Relaxed structures from a DFT study of Co at the Σ5 (310)[001] symmetric tilt grain boundary in fcc Ir

They can include metastable forms and reference structures, such as a clean host or a free molecule. Learned potentials proposed many of the starting structures, and made any amorphous part.

A periodic cell (CoIr175, net moment 2.2 μB), relaxed in r2SCAN with the first 24 atoms held:
176
Lattice="7.69 6.0794 0 -7.69 6.0794 0 0 0 27.5599" pbc="T T T"
Ir -0.961 2.527 0.591
Ir 2.884 2.526 0.591
Ir -0.961 8.606 0.591
Ir 2.884 8.606 0.591
Ir -6.729 6.672 1.089
Ir -2.884 6.672 1.089
Ir 0.961 6.672 1.089
Ir 4.806 6.672 1.089
Ir -4.806 4.866 1.811
Ir -0.961 4.866 1.811
Ir 2.884 4.866 1.811
Ir -0.961 10.945 1.811
Ir -0.961 1.826 25.749
Ir -4.806 7.905 25.749
Ir -0.961 7.905 25.749
Ir 2.884 7.905 25.749
Ir -2.884 3.633 26.471
Ir 0.961 3.632 26.471
Ir -2.884 9.712 26.471
Ir 0.961 9.712 26.471
Ir -4.806 5.566 26.968
Ir -0.961 5.566 26.968
Ir 2.884 5.566 26.968
Ir 6.729 5.566 26.968
Ir -2.883 3.017 2.317
Ir 0.962 3.018 2.318
Ir -2.883 9.097 2.319
Ir 0.962 9.097 2.318
Ir -0.962 1.222 2.916
Ir -4.806 7.303 2.916
Ir -0.962 7.303 2.916
Ir 2.884 7.302 2.916
Ir -6.731 5.45 3.542
Ir 4.805 5.448 3.546
Ir -2.885 5.45 3.543
Ir 0.96 5.45 3.542
Ir -0.964 3.638 4.191
Ir 2.881 3.638 4.192
Ir -0.962 9.717 4.192
Ir 2.882 9.717 4.191
Ir 0.96 1.825 4.76
Ir -2.885 7.905 4.762
Ir 0.96 7.905 4.76
Ir 4.805 7.905 4.76
Ir -4.807 6.075 5.362
Ir -0.962 6.075 5.362
Ir 2.884 6.073 5.363
Ir 6.727 6.073 5.364
Ir -2.886 4.26 5.983
Ir 0.957 4.259 5.983
Ir 4.804 4.256 5.994
Ir 0.962 10.338 5.983
Ir -0.964 2.418 6.61
Ir 2.881 2.417 6.612
Ir -0.962 8.497 6.612
Ir 2.882 8.498 6.61
Ir -6.731 6.702 7.179
Ir -2.886 6.701 7.183
Ir 0.959 6.702 7.179
Ir 4.804 6.702 7.182
Ir -4.807 4.862 7.811
Ir -0.964 4.862 7.811
Ir 2.875 4.861 7.815
Ir -0.956 10.94 7.814
Ir -2.887 3.048 8.429
Ir 0.957 3.043 8.43
Ir -2.887 9.127 8.424
Ir 0.958 9.122 8.43
Ir -0.962 1.215 9.029
Ir -4.806 7.291 9.042
Ir -0.968 7.29 9.042
Ir 2.879 7.295 9.029
Ir -6.728 5.482 9.599
Ir -2.886 5.483 9.613
Ir 0.957 5.482 9.599
Ir 4.804 5.485 9.602
Ir 2.88 3.661 10.25
Ir -0.963 9.741 10.249
Ir -0.969 3.675 10.254
Ir 2.886 9.754 10.254
Ir 0.963 1.817 10.873
Ir -2.888 7.889 10.882
Ir 0.951 7.896 10.873
Ir 4.802 7.896 10.869
Ir -4.794 6.096 11.504
Ir -0.985 6.096 11.505
Ir 2.877 6.102 11.467
Ir 6.726 6.102 11.466
Ir 0.961 4.25 11.976
Ir 4.801 4.247 11.969
Ir -2.889 4.268 11.984
Ir 0.951 10.329 11.976
Ir -0.962 2.438 12.694
Ir 2.893 2.439 12.709
Ir -0.979 8.52 12.71
Ir 2.877 8.517 12.693
Ir -6.732 6.595 13.186
Co -2.888 6.569 13.194
Ir 0.957 6.595 13.187
Ir 4.803 6.589 13.188
Ir -2.884 3.549 14.366
Ir 0.955 3.545 14.37
Ir -2.885 9.633 14.366
Ir 0.965 9.624 14.37
Ir -4.815 5.479 14.84
Ir -0.957 5.479 14.841
Ir 2.88 5.482 14.861
Ir 6.728 5.482 14.861
Ir -2.888 7.281 15.532
Ir 0.954 1.21 15.587
Ir 0.961 7.29 15.588
Ir 4.802 7.285 15.589
Ir -0.97 3.056 16.089
Ir 2.88 3.058 16.082
Ir -0.963 9.138 16.082
Ir 2.887 9.135 16.088
Ir 4.803 4.85 16.688
Ir -2.887 4.861 16.675
Ir 0.949 4.853 16.683
Ir 0.967 10.933 16.682
Ir -4.802 6.704 17.296
Ir -0.97 6.704 17.296
Ir 2.881 6.705 17.316
Ir 6.727 6.705 17.316
Ir -2.884 8.513 17.946
Ir -2.884 2.437 17.963
Ir 0.962 2.437 17.961
Ir 0.96 8.516 17.961
Ir -4.805 4.251 18.527
Ir -0.966 4.251 18.527
Ir 2.876 4.25 18.521
Ir -0.958 10.329 18.521
Ir -6.729 6.081 19.131
Ir -2.887 6.083 19.126
Ir 0.956 6.081 19.131
Ir 4.803 6.08 19.133
Ir -4.807 7.895 19.747
Ir -0.963 7.895 19.747
Ir -0.961 1.817 19.751
Ir 2.882 7.896 19.751
Ir -2.885 3.66 20.379
Ir 0.958 3.659 20.377
Ir -2.886 9.734 20.367
Ir 0.961 9.738 20.377
Ir -4.806 5.455 20.949
Ir -0.963 5.455 20.949
Ir 2.882 5.453 20.948
Ir 6.729 5.453 20.948
Ir 0.961 1.216 21.577
Ir -2.885 7.295 21.575
Ir 0.959 7.296 21.577
Ir 4.804 7.295 21.577
Ir -0.961 3.032 22.197
Ir 2.884 3.032 22.194
Ir -0.961 9.111 22.194
Ir 2.884 9.112 22.197
Ir -2.884 4.863 22.801
Ir 0.96 4.863 22.8
Ir 4.806 4.862 22.795
Ir 0.962 10.942 22.8
Ir -4.808 6.676 23.368
Ir -0.963 6.676 23.368
Ir 2.882 6.676 23.368
Ir 6.727 6.675 23.368
Ir -2.884 2.408 24.017
Ir 0.962 2.408 24.017
Ir -2.884 8.488 24.016
Ir 0.96 8.487 24.017
Ir -4.805 4.261 24.643
Ir -0.96 4.261 24.644
Ir 2.885 4.261 24.641
Ir -0.96 10.34 24.641
Ir -6.728 6.055 25.242
Ir -2.883 6.056 25.242
Ir 0.962 6.055 25.242
Ir 4.807 6.055 25.241

A slab (CoIr175, net moment 2.3 μB), relaxed in r2SCAN with the first 24 atoms held:
176
Lattice="7.69 6.0794 0 -7.69 6.0794 0 0 0 39.18" pbc="T T F"
Ir -0.961 1.838 17.777
Ir -4.806 7.916 17.777
Ir -0.96 7.917 17.777
Ir 2.884 7.917 17.777
Ir -2.883 3.642 18.5
Ir 0.962 3.641 18.5
Ir -2.883 9.721 18.5
Ir 0.962 9.721 18.5
Ir -4.806 5.579 18.999
Ir -0.961 5.579 18.999
Ir 2.884 5.579 18.999
Ir 6.73 5.579 18.999
Ir -0.961 2.539 20.18
Ir 2.884 2.539 20.18
Ir -0.96 8.618 20.18
Ir 2.884 8.618 20.18
Ir -6.728 6.681 20.678
Ir -2.883 6.681 20.678
Ir 0.962 6.681 20.678
Ir 4.807 6.681 20.678
Ir -4.806 4.878 21.401
Ir -0.961 4.878 21.401
Ir 2.884 4.877 21.401
Ir -0.96 10.957 21.401
Ir -2.888 3.672 6.49
Ir 0.957 3.672 6.49
Ir -2.888 9.751 6.49
Ir 0.957 9.752 6.49
Ir -4.81 5.445 7.03
Ir -0.965 5.445 7.029
Ir 2.88 5.445 7.029
Ir 6.725 5.445 7.029
Ir 0.959 1.214 7.559
Ir -2.886 7.293 7.559
Ir 0.959 7.293 7.559
Ir 4.804 7.293 7.559
Ir -0.965 3.026 8.088
Ir 2.88 3.026 8.088
Ir -0.965 9.106 8.088
Ir 2.88 9.106 8.088
Ir -2.885 4.899 8.76
Ir 0.96 4.899 8.759
Ir 4.805 4.899 8.759
Ir 0.96 10.979 8.759
Ir -4.807 6.736 9.355
Ir -0.962 6.736 9.355
Ir 2.883 6.736 9.355
Ir 6.728 6.736 9.355
Ir -2.885 2.44 9.961
Ir 0.96 2.44 9.961
Ir -2.885 8.519 9.961
Ir 0.96 8.519 9.961
Ir -4.807 4.262 10.563
Ir -0.962 4.262 10.563
Ir 2.883 4.262 10.563
Ir -0.962 10.341 10.563
Ir -6.73 6.092 11.166
Ir -2.885 6.092 11.166
Ir 0.96 6.092 11.166
Ir 4.805 6.092 11.166
Ir -0.963 1.833 11.796
Ir -4.808 7.913 11.796
Ir -0.963 7.913 11.796
Ir 2.882 7.913 11.796
Ir -2.885 3.655 12.393
Ir 0.96 3.655 12.393
Ir -2.885 9.735 12.393
Ir 0.96 9.735 12.393
Ir -4.806 5.466 12.983
Ir -0.961 5.466 12.983
Ir 2.884 5.466 12.983
Ir 6.728 5.466 12.983
Ir 0.96 1.23 13.616
Ir -2.885 7.309 13.616
Ir 0.96 7.309 13.616
Ir 4.805 7.309 13.616
Ir -0.962 3.044 14.23
Ir 2.883 3.044 14.23
Ir -0.962 9.124 14.23
Ir 2.883 9.124 14.23
Ir -2.885 4.872 14.826
Ir 0.96 4.872 14.826
Ir 4.805 4.872 14.827
Ir 0.96 10.952 14.826
Ir -4.806 6.686 15.398
Ir -0.961 6.686 15.398
Ir 2.884 6.686 15.398
Ir 6.729 6.686 15.398
Ir -2.884 2.422 16.051
Ir 0.961 2.422 16.051
Ir -2.884 8.502 16.051
Ir 0.961 8.502 16.051
Ir -4.806 4.273 16.672
Ir -0.96 4.273 16.672
Ir 2.884 4.273 16.672
Ir -0.96 10.353 16.672
Ir -6.728 6.066 17.274
Ir -2.884 6.066 17.275
Ir 0.961 6.066 17.275
Ir 4.807 6.066 17.275
Ir -2.883 3.026 21.904
Ir 0.961 3.027 21.904
Ir -2.884 9.106 21.905
Ir 0.961 9.106 21.904
Ir -0.962 1.233 22.507
Ir -4.805 7.313 22.506
Ir -0.961 7.313 22.506
Ir 2.885 7.312 22.506
Ir -6.729 5.462 23.127
Ir -2.884 5.462 23.127
Ir 0.962 5.462 23.127
Ir 4.806 5.46 23.131
Ir -0.961 3.646 23.78
Ir 2.884 3.646 23.782
Ir -0.961 9.725 23.782
Ir 2.883 9.725 23.78
Ir 0.961 1.832 24.352
Ir -2.885 7.912 24.35
Ir 0.96 7.912 24.352
Ir 4.805 7.912 24.353
Ir -4.807 6.084 24.947
Ir -0.961 6.084 24.947
Ir 2.884 6.083 24.948
Ir 6.727 6.083 24.948
Ir -2.885 4.269 25.561
Ir 0.96 4.269 25.561
Ir 4.805 4.267 25.576
Ir 0.961 10.348 25.562
Ir -0.96 2.426 26.195
Ir 2.883 2.426 26.196
Ir -0.961 8.506 26.195
Ir 2.882 8.506 26.195
Ir -6.729 6.696 26.782
Ir -2.885 6.696 26.781
Ir 0.958 6.696 26.783
Ir 4.805 6.696 26.784
Ir -4.807 4.874 27.382
Ir -0.963 4.875 27.382
Ir 2.878 4.874 27.39
Ir -0.958 10.954 27.39
Ir -2.885 3.052 28.009
Ir 0.962 3.052 28.014
Ir -2.885 9.137 28.003
Ir 0.958 9.132 28.014
Ir -0.957 1.222 28.615
Ir -4.803 7.302 28.615
Ir -0.967 7.302 28.616
Ir 2.878 7.301 28.614
Ir -6.725 5.481 29.21
Ir -2.885 5.487 29.223
Ir 0.957 5.481 29.21
Ir 4.805 5.48 29.219
Ir -0.965 3.7 29.82
Ir 2.884 3.691 29.833
Ir -0.962 9.771 29.833
Ir 2.886 9.779 29.821
Ir 0.963 1.859 30.415
Ir -2.885 7.946 30.418
Ir 0.957 7.939 30.415
Ir 4.805 7.926 30.41
Ir -4.78 6.071 31.102
Ir -0.995 6.07 31.105
Ir 2.882 6.061 31.088
Ir 6.725 6.062 31.087
Ir -2.887 4.231 31.585
Ir 4.805 4.237 31.626
Ir 0.941 4.266 31.618
Ir 0.977 10.344 31.619
Ir -0.962 2.4 32.141
Ir 2.871 2.402 32.146
Ir -0.955 8.482 32.146
Ir 2.877 8.48 32.142
Ir -6.72 6.712 32.679
Co -2.887 6.717 32.651
Ir 0.945 6.711 32.678
Ir 4.803 6.708 32.686

A slab (CoIr175, net moment 2.9 μB), relaxed in r2SCAN with the first 24 atoms held:
176
Lattice="7.69 6.0794 0 -7.69 6.0794 0 0 0 39.18" pbc="T T F"
Ir -0.961 1.838 17.777
Ir -4.806 7.916 17.777
Ir -0.96 7.917 17.777
Ir 2.884 7.917 17.777
Ir -2.883 3.642 18.5
Ir 0.962 3.641 18.5
Ir -2.883 9.721 18.5
Ir 0.962 9.721 18.5
Ir -4.806 5.579 18.999
Ir -0.961 5.579 18.999
Ir 2.884 5.579 18.999
Ir 6.73 5.579 18.999
Ir -0.961 2.539 20.18
Ir 2.884 2.539 20.18
Ir -0.96 8.618 20.18
Ir 2.884 8.618 20.18
Ir -6.728 6.681 20.678
Ir -2.883 6.681 20.678
Ir 0.962 6.681 20.678
Ir 4.807 6.681 20.678
Ir -4.806 4.878 21.401
Ir -0.961 4.878 21.401
Ir 2.884 4.877 21.401
Ir -0.96 10.957 21.401
Ir -2.888 3.672 6.49
Ir 0.957 3.672 6.49
Ir -2.888 9.751 6.49
Ir 0.957 9.751 6.49
Ir -4.81 5.445 7.029
Ir -0.965 5.445 7.03
Ir 2.88 5.445 7.03
Ir 6.725 5.445 7.03
Ir 0.959 1.213 7.559
Ir -2.886 7.293 7.559
Ir 0.959 7.293 7.559
Ir 4.804 7.293 7.559
Ir -0.965 3.026 8.088
Ir 2.88 3.026 8.088
Ir -0.965 9.105 8.088
Ir 2.88 9.105 8.088
Ir -2.885 4.899 8.759
Ir 0.96 4.899 8.76
Ir 4.805 4.899 8.76
Ir 0.96 10.979 8.76
Ir -4.807 6.736 9.355
Ir -0.962 6.736 9.355
Ir 2.883 6.736 9.355
Ir 6.728 6.736 9.355
Ir -2.885 2.439 9.961
Ir 0.96 2.439 9.961
Ir -2.885 8.519 9.961
Ir 0.96 8.519 9.961
Ir -4.807 4.262 10.563
Ir -0.962 4.262 10.563
Ir 2.883 4.262 10.563
Ir -0.962 10.341 10.563
Ir -6.73 6.092 11.166
Ir -2.885 6.092 11.166
Ir 0.96 6.092 11.166
Ir 4.805 6.092 11.166
Ir -0.963 1.833 11.796
Ir -4.808 7.912 11.796
Ir -0.963 7.912 11.796
Ir 2.882 7.912 11.796
Ir -2.885 3.655 12.393
Ir 0.96 3.655 12.393
Ir -2.885 9.735 12.393
Ir 0.96 9.735 12.393
Ir -4.806 5.466 12.983
Ir -0.961 5.466 12.983
Ir 2.884 5.466 12.983
Ir 6.728 5.466 12.983
Ir 0.96 1.23 13.616
Ir -2.885 7.309 13.616
Ir 0.96 7.309 13.616
Ir 4.805 7.309 13.616
Ir -0.962 3.044 14.23
Ir 2.883 3.044 14.23
Ir -0.962 9.123 14.23
Ir 2.883 9.123 14.23
Ir -2.885 4.872 14.826
Ir 0.96 4.872 14.827
Ir 4.805 4.872 14.826
Ir 0.96 10.951 14.826
Ir -4.806 6.685 15.398
Ir -0.961 6.686 15.398
Ir 2.884 6.685 15.398
Ir 6.729 6.685 15.398
Ir -2.884 2.422 16.051
Ir 0.961 2.422 16.051
Ir -2.884 8.502 16.051
Ir 0.961 8.502 16.051
Ir -4.805 4.273 16.672
Ir -0.96 4.273 16.672
Ir 2.885 4.273 16.672
Ir -0.961 10.353 16.672
Ir -6.728 6.066 17.274
Ir -2.884 6.066 17.275
Ir 0.961 6.066 17.274
Ir 4.806 6.066 17.275
Ir -2.884 3.026 21.904
Ir 0.961 3.027 21.903
Ir -2.884 9.107 21.905
Ir 0.962 9.106 21.903
Ir -0.962 1.232 22.506
Ir -4.806 7.314 22.506
Ir -0.961 7.314 22.506
Ir 2.885 7.311 22.506
Ir -6.728 5.462 23.126
Ir -2.884 5.463 23.126
Ir 0.96 5.462 23.126
Ir 4.806 5.457 23.137
Ir -0.962 3.646 23.779
Ir 2.883 3.647 23.78
Ir -0.961 9.727 23.781
Ir 2.884 9.725 23.779
Ir 0.96 1.833 24.349
Ir 0.961 7.912 24.349
Ir -2.884 7.912 24.351
Ir 4.805 7.912 24.352
Ir -4.806 6.084 24.948
Ir -0.963 6.084 24.948
Ir 2.878 6.085 24.952
Ir 6.732 6.086 24.951
Ir -2.884 4.27 25.561
Ir 0.961 4.268 25.561
Ir 4.805 4.267 25.569
Ir 0.96 10.347 25.561
Ir -0.96 2.426 26.192
Ir 2.884 2.426 26.196
Ir -0.962 8.505 26.196
Ir 2.882 8.505 26.192
Ir -6.728 6.696 26.782
Ir -2.884 6.699 26.793
Ir 0.959 6.695 26.783
Ir 4.805 6.697 26.789
Ir -4.804 4.872 27.38
Ir -0.965 4.871 27.38
Ir 2.879 4.871 27.384
Ir -0.959 10.951 27.384
Ir -2.885 3.054 28.008
Ir 0.962 3.053 28.01
Ir -2.885 9.13 28.009
Ir 0.958 9.132 28.01
Ir -0.959 1.22 28.611
Ir -4.801 7.299 28.616
Ir -0.968 7.299 28.617
Ir 2.879 7.299 28.612
Ir -6.723 5.481 29.212
Ir -2.885 5.496 29.226
Ir 0.953 5.48 29.212
Ir 4.805 5.467 29.22
Ir -0.958 3.696 29.818
Ir 2.897 3.677 29.818
Ir -0.976 9.756 29.818
Ir 2.879 9.775 29.818
Ir 0.976 1.865 30.421
Co -2.886 7.931 30.385
Ir 0.944 7.945 30.421
Ir 4.805 7.935 30.407
Ir -4.788 6.081 31.07
Ir -0.984 6.08 31.07
Ir 2.876 6.061 31.076
Ir 6.732 6.061 31.076
Ir 4.804 4.224 31.61
Ir -2.887 4.256 31.601
Ir 0.964 4.257 31.616
Ir 0.955 10.336 31.616
Ir -0.966 2.399 32.138
Ir 2.924 2.407 32.111
Ir -1.01 8.486 32.111
Ir 2.884 8.478 32.138
Ir -2.887 6.759 32.646
Ir -6.723 6.707 32.683
Ir 0.95 6.708 32.683
Ir 4.804 6.684 32.663

A slab (CoIr175, net moment 3 μB), relaxed in r2SCAN with the first 24 atoms held:
176
Lattice="7.69 6.0794 0 -7.69 6.0794 0 0 0 39.18" pbc="T T F"
Ir -0.961 1.838 17.777
Ir -4.806 7.916 17.777
Ir -0.96 7.917 17.777
Ir 2.884 7.917 17.777
Ir -2.883 3.642 18.5
Ir 0.962 3.641 18.5
Ir -2.883 9.721 18.5
Ir 0.962 9.721 18.5
Ir -4.806 5.579 18.999
Ir -0.961 5.579 18.999
Ir 2.884 5.579 18.999
Ir 6.73 5.579 18.999
Ir -0.961 2.539 20.18
Ir 2.884 2.539 20.18
Ir -0.96 8.618 20.18
Ir 2.884 8.618 20.18
Ir -6.728 6.681 20.678
Ir -2.883 6.681 20.678
Ir 0.962 6.681 20.678
Ir 4.807 6.681 20.678
Ir -4.806 4.878 21.401
Ir -0.961 4.878 21.401
Ir 2.884 4.877 21.401
Ir -0.96 10.957 21.401
Ir -2.888 3.672 6.491
Ir 0.957 3.671 6.491
Ir -2.888 9.751 6.491
Ir 0.957 9.751 6.491
Ir -4.81 5.445 7.03
Ir -0.965 5.445 7.03
Ir 2.88 5.445 7.03
Ir 6.725 5.445 7.03
Ir 0.959 1.213 7.559
Ir -2.886 7.293 7.56
Ir 0.959 7.293 7.559
Ir 4.804 7.293 7.56
Ir -0.965 3.026 8.089
Ir 2.88 3.026 8.089
Ir -0.965 9.105 8.089
Ir 2.88 9.105 8.089
Ir -2.885 4.899 8.76
Ir 0.96 4.899 8.76
Ir 4.805 4.899 8.76
Ir 0.96 10.979 8.76
Ir -4.807 6.736 9.356
Ir -0.962 6.736 9.356
Ir 2.883 6.736 9.356
Ir 6.728 6.736 9.356
Ir -2.885 2.439 9.961
Ir 0.96 2.439 9.961
Ir -2.885 8.519 9.961
Ir 0.96 8.519 9.961
Ir -4.807 4.262 10.563
Ir -0.962 4.262 10.563
Ir 2.883 4.262 10.564
Ir -0.962 10.341 10.564
Ir -6.73 6.092 11.167
Ir -2.885 6.092 11.167
Ir 0.96 6.092 11.167
Ir 4.805 6.092 11.167
Ir -0.963 1.833 11.796
Ir -4.808 7.912 11.796
Ir -0.963 7.912 11.796
Ir 2.882 7.912 11.796
Ir -2.885 3.655 12.394
Ir 0.96 3.655 12.394
Ir -2.885 9.735 12.394
Ir 0.96 9.735 12.394
Ir -4.806 5.466 12.984
Ir -0.961 5.466 12.984
Ir 2.884 5.466 12.984
Ir 6.728 5.466 12.984
Ir 0.96 1.23 13.616
Ir -2.885 7.309 13.616
Ir 0.96 7.309 13.616
Ir 4.805 7.309 13.616
Ir -0.962 3.044 14.23
Ir 2.883 3.044 14.23
Ir -0.962 9.123 14.23
Ir 2.883 9.123 14.23
Ir -2.885 4.872 14.827
Ir 0.96 4.872 14.827
Ir 4.805 4.872 14.827
Ir 0.96 10.951 14.827
Ir -4.806 6.686 15.398
Ir -0.961 6.685 15.398
Ir 2.884 6.686 15.398
Ir 6.729 6.685 15.398
Ir -2.884 2.422 16.051
Ir 0.961 2.422 16.051
Ir -2.884 8.502 16.051
Ir 0.961 8.502 16.051
Ir -4.806 4.273 16.672
Ir -0.961 4.273 16.672
Ir 2.885 4.273 16.672
Ir -0.961 10.352 16.672
Ir -6.729 6.066 17.275
Ir -2.884 6.066 17.275
Ir 0.961 6.066 17.275
Ir 4.806 6.066 17.275
Ir -2.884 3.025 21.906
Ir 0.961 3.026 21.905
Ir -2.884 9.107 21.903
Ir 0.961 9.107 21.904
Ir -0.961 1.231 22.512
Ir -4.805 7.313 22.505
Ir -0.961 7.313 22.505
Ir 2.884 7.312 22.505
Ir -6.729 5.463 23.127
Ir -2.884 5.463 23.126
Ir 0.961 5.462 23.126
Ir 4.806 5.463 23.127
Ir -0.961 3.646 23.778
Ir 2.885 3.647 23.779
Ir -0.961 9.726 23.782
Ir 2.883 9.726 23.779
Ir 0.965 1.834 24.357
Ir -2.884 7.912 24.352
Ir 0.96 7.912 24.352
Ir 4.8 7.914 24.357
Ir -4.808 6.081 24.948
Ir -0.962 6.084 24.947
Ir 2.885 6.082 24.948
Ir 6.728 6.085 24.948
Ir -2.883 4.269 25.559
Ir 0.96 4.269 25.559
Ir 4.808 4.27 25.564
Ir 0.958 10.349 25.565
Ir -0.961 2.428 26.196
Ir 2.884 2.426 26.192
Ir -0.961 8.511 26.201
Ir 2.884 8.505 26.192
Ir -6.731 6.69 26.785
Ir -2.883 6.696 26.783
Ir 0.959 6.696 26.783
Ir 4.807 6.69 26.786
Ir -4.808 4.873 27.381
Ir -0.962 4.872 27.379
Ir 2.883 4.873 27.38
Ir -0.962 10.94 27.403
Ir -2.888 3.051 28.008
Ir 0.962 3.05 28.008
Ir -2.885 9.129 28.014
Ir 0.961 9.129 28.014
Ir -0.963 1.207 28.613
Ir -4.806 7.3 28.61
Ir -0.963 7.318 28.608
Ir 2.882 7.299 28.611
Ir -6.738 5.465 29.219
Ir -2.883 5.48 29.215
Ir 0.959 5.48 29.214
Ir 4.814 5.463 29.219
Ir -0.962 3.694 29.815
Ir 2.896 3.699 29.821
Co -0.961 9.769 29.81
Ir 2.87 9.778 29.821
Ir 0.965 1.856 30.413
Ir 4.801 7.935 30.413
Ir -2.87 7.95 30.4
Ir 0.943 7.95 30.4
Ir -4.81 6.062 31.087
Ir -0.964 6.091 31.073
Ir 2.883 6.061 31.087
Ir 6.726 6.058 31.054
Ir 4.825 4.249 31.601
Ir -2.884 4.254 31.611
Ir 0.957 4.255 31.611
Ir 0.937 10.329 31.601
Ir -0.964 2.396 32.135
Ir 2.884 2.398 32.139
Ir -0.964 8.531 32.097
Ir 2.878 8.477 32.138
Ir -6.747 6.702 32.676
Ir -2.892 6.721 32.675
Ir 0.964 6.721 32.676
Ir 4.818 6.702 32.676

A slab (CoIr175, net moment 2.6 μB), relaxed in r2SCAN with the first 24 atoms held:
176
Lattice="7.69 6.0794 0 -7.69 6.0794 0 0 0 39.18" pbc="T T F"
Ir -0.961 1.838 17.777
Ir -4.806 7.916 17.777
Ir -0.96 7.917 17.777
Ir 2.884 7.917 17.777
Ir -2.883 3.642 18.5
Ir 0.962 3.641 18.5
Ir -2.883 9.721 18.5
Ir 0.962 9.721 18.5
Ir -4.806 5.579 18.999
Ir -0.961 5.579 18.999
Ir 2.884 5.579 18.999
Ir 6.73 5.579 18.999
Ir -0.961 2.539 20.18
Ir 2.884 2.539 20.18
Ir -0.96 8.618 20.18
Ir 2.884 8.618 20.18
Ir -6.728 6.681 20.678
Ir -2.883 6.681 20.678
Ir 0.962 6.681 20.678
Ir 4.807 6.681 20.678
Ir -4.806 4.878 21.401
Ir -0.961 4.878 21.401
Ir 2.884 4.877 21.401
Ir -0.96 10.957 21.401
Ir -2.888 3.671 6.49
Ir 0.957 3.671 6.49
Ir -2.888 9.75 6.49
Ir 0.957 9.75 6.49
Ir -4.81 5.444 7.03
Ir -0.965 5.444 7.03
Ir 2.88 5.444 7.03
Ir 6.725 5.444 7.03
Ir 0.959 1.212 7.559
Ir -2.886 7.292 7.559
Ir 0.959 7.292 7.559
Ir 4.804 7.292 7.559
Ir -0.965 3.025 8.089
Ir 2.88 3.025 8.089
Ir -0.965 9.104 8.089
Ir 2.88 9.104 8.089
Ir -2.885 4.898 8.76
Ir 0.96 4.898 8.76
Ir 4.805 4.898 8.76
Ir 0.96 10.978 8.76
Ir -4.807 6.735 9.355
Ir -0.962 6.735 9.355
Ir 2.883 6.735 9.355
Ir 6.728 6.735 9.355
Ir -2.885 2.439 9.961
Ir 0.96 2.438 9.961
Ir -2.885 8.518 9.961
Ir 0.96 8.518 9.961
Ir -4.807 4.261 10.563
Ir -0.962 4.261 10.563
Ir 2.883 4.261 10.563
Ir -0.962 10.34 10.563
Ir -6.73 6.091 11.167
Ir -2.885 6.091 11.167
Ir 0.96 6.091 11.167
Ir 4.805 6.091 11.167
Ir -0.963 1.832 11.796
Ir -4.808 7.912 11.796
Ir -0.963 7.912 11.796
Ir 2.882 7.912 11.796
Ir -2.885 3.654 12.393
Ir 0.96 3.654 12.393
Ir -2.885 9.734 12.393
Ir 0.96 9.734 12.393
Ir -4.806 5.465 12.983
Ir -0.961 5.465 12.984
Ir 2.884 5.465 12.984
Ir 6.729 5.465 12.984
Ir 0.96 1.229 13.616
Ir -2.885 7.309 13.616
Ir 0.96 7.309 13.616
Ir 4.805 7.308 13.616
Ir -0.962 3.044 14.23
Ir 2.883 3.043 14.23
Ir -0.962 9.123 14.23
Ir 2.883 9.123 14.23
Ir -2.885 4.872 14.826
Ir 0.96 4.872 14.826
Ir 4.805 4.872 14.827
Ir 0.96 10.951 14.826
Ir -4.806 6.685 15.398
Ir -0.961 6.685 15.398
Ir 2.884 6.685 15.398
Ir 6.729 6.685 15.398
Ir -2.884 2.422 16.051
Ir 0.961 2.422 16.051
Ir -2.884 8.501 16.051
Ir 0.961 8.501 16.051
Ir -4.806 4.273 16.672
Ir -0.96 4.273 16.672
Ir 2.884 4.273 16.672
Ir -0.961 10.352 16.672
Ir -6.729 6.066 17.274
Ir -2.884 6.066 17.275
Ir 0.961 6.066 17.274
Ir 4.806 6.066 17.275
Ir -2.884 3.026 21.908
Ir 0.962 3.027 21.904
Ir -2.883 9.105 21.904
Ir 0.961 9.107 21.904
Ir -0.96 1.234 22.504
Ir -4.805 7.313 22.506
Ir -0.96 7.313 22.506
Ir 2.883 7.313 22.505
Ir -6.728 5.462 23.127
Ir -2.884 5.464 23.127
Ir 0.96 5.462 23.127
Ir 4.806 5.462 23.126
Ir -0.962 3.646 23.781
Ir 2.884 3.646 23.781
Ir -0.961 9.726 23.781
Ir 2.885 9.725 23.781
Ir 0.961 1.832 24.351
Ir -2.884 7.912 24.352
Ir 0.96 7.911 24.351
Ir 4.805 7.91 24.36
Ir -4.807 6.085 24.948
Ir -0.961 6.085 24.949
Ir 2.883 6.084 24.946
Ir 6.728 6.085 24.946
Ir -2.884 4.27 25.561
Ir 0.96 4.27 25.561
Ir 4.806 4.27 25.562
Ir 0.961 10.35 25.561
Ir -0.953 2.431 26.2
Ir 2.884 2.427 26.196
Ir -0.961 8.507 26.196
Ir 2.876 8.51 26.2
Ir -6.732 6.692 26.784
Ir -2.885 6.696 26.786
Ir 0.963 6.692 26.784
Ir 4.805 6.702 26.771
Ir -4.808 4.873 27.381
Ir -0.961 4.873 27.381
Ir 2.885 4.872 27.386
Ir -0.966 10.951 27.386
Ir -2.885 3.057 28.015
Ir 0.962 3.051 28.009
Ir -2.885 9.132 28.018
Ir 0.959 9.131 28.008
Ir -0.963 1.219 28.613
Ir -4.807 7.3 28.614
Ir -0.961 7.3 28.614
Ir 2.884 7.299 28.614
Ir -6.735 5.479 29.218
Ir -2.885 5.483 29.219
Ir 0.966 5.479 29.218
Ir 4.806 5.472 29.213
Ir -0.959 3.697 29.824
Ir 2.896 3.694 29.829
Ir -0.975 9.774 29.829
Ir 2.88 9.776 29.823
Ir 0.958 1.855 30.413
Ir -2.884 7.943 30.415
Ir 0.962 7.934 30.412
Ir 4.806 7.93 30.419
Ir -4.813 6.059 31.089
Ir -0.959 6.059 31.089
Ir 2.905 6.056 31.073
Ir 6.703 6.056 31.075
Ir -2.886 4.247 31.615
Ir 0.978 4.25 31.614
Ir 0.941 10.329 31.614
Co 4.803 4.26 31.658
Ir -0.957 2.4 32.143
Ir 2.88 2.392 32.142
Ir -0.963 8.472 32.142
Ir 2.874 8.481 32.142
Ir -6.748 6.701 32.684
Ir -2.887 6.725 32.678
Ir 0.975 6.7 32.682
Ir 4.803 6.711 32.691
